Relaxed point defects in Cs4SCl2 (I41/amd)

Each is one defect in a periodic cell, named by the atoms that it adds and removes. Nearby atoms may have rearranged, and its site needn't be the most stable one. Unless it was free, the lattice is the bulk crystal's, which may come from another functional.

Ba in place of one Cs atom (BaCl16Cs31S8, charge +1), loosely relaxed in r2SCAN+rVV10:
56
Lattice="0 10.7258 -10.4193 10.7258 0 -10.4193 -10.7258 0 -10.4193" pbc="T T T"
Cl -0.001 5.364 -26.033
Cs -5.35 9.996 -24.206
Cs 5.349 9.998 -24.206
Cl -2.63 8.019 -23.451
Cl 2.637 8.015 -23.448
Cs 0.004 10.045 -22.748
Cs 0.003 5.975 -22.621
S 0.004 2.467 -21.716
Cl -5.333 5.355 -20.83
Cl 5.342 5.357 -20.831
Cs -7.309 8.063 -20.066
Cs -3.366 8.051 -20.096
Cs 3.372 8.052 -20.093
Cs 7.314 8.068 -20.066
S 0.003 8.053 -19.581
Ba 0.007 0.765 -19.015
Cs 0.001 4.743 -18.914
Cl -2.547 2.409 -18.241
Cl 2.555 2.42 -18.243
Cs -5.251 4.626 -17.49
Cs 5.259 4.627 -17.49
S -5.362 8.009 -16.942
S 5.364 8.01 -16.942
Cs -8.724 8.063 -16.364
Cs -1.989 8.074 -16.4
Cs 1.988 8.069 -16.399
Cs 8.729 8.071 -16.366
Cl 0.009 0.113 -15.851
Cl -0.005 5.371 -15.619
Cs -8.712 2.687 -14.918
Cs 8.715 2.687 -14.917
Cs -1.992 2.689 -14.83
Cs 1.996 2.699 -14.833
S -5.372 2.657 -14.36
S 5.375 2.66 -14.359
Cs -5.389 6.045 -13.792
Cs 5.397 6.046 -13.791
Cl -2.697 7.992 -13.02
Cl 2.698 7.985 -13.019
Cs 0.002 9.962 -12.398
Cs -0.001 6.048 -12.318
S 0.002 2.713 -11.72
Cs -7.296 2.656 -11.21
Cs -3.375 2.7 -11.19
Cs 3.38 2.704 -11.192
Cs 7.303 2.654 -11.208
Cl -5.33 0.004 -10.425
Cl 5.333 0.006 -10.425
S 0.002 8.458 -9.066
Cs 0.003 0.724 -8.625
Cs 0.002 4.794 -8.6
Cl -2.661 2.771 -7.828
Cl 2.666 2.774 -7.829
Cs -5.311 0.662 -7.057
Cs 5.314 0.662 -7.057
Cl 0.002 0.051 -5.265
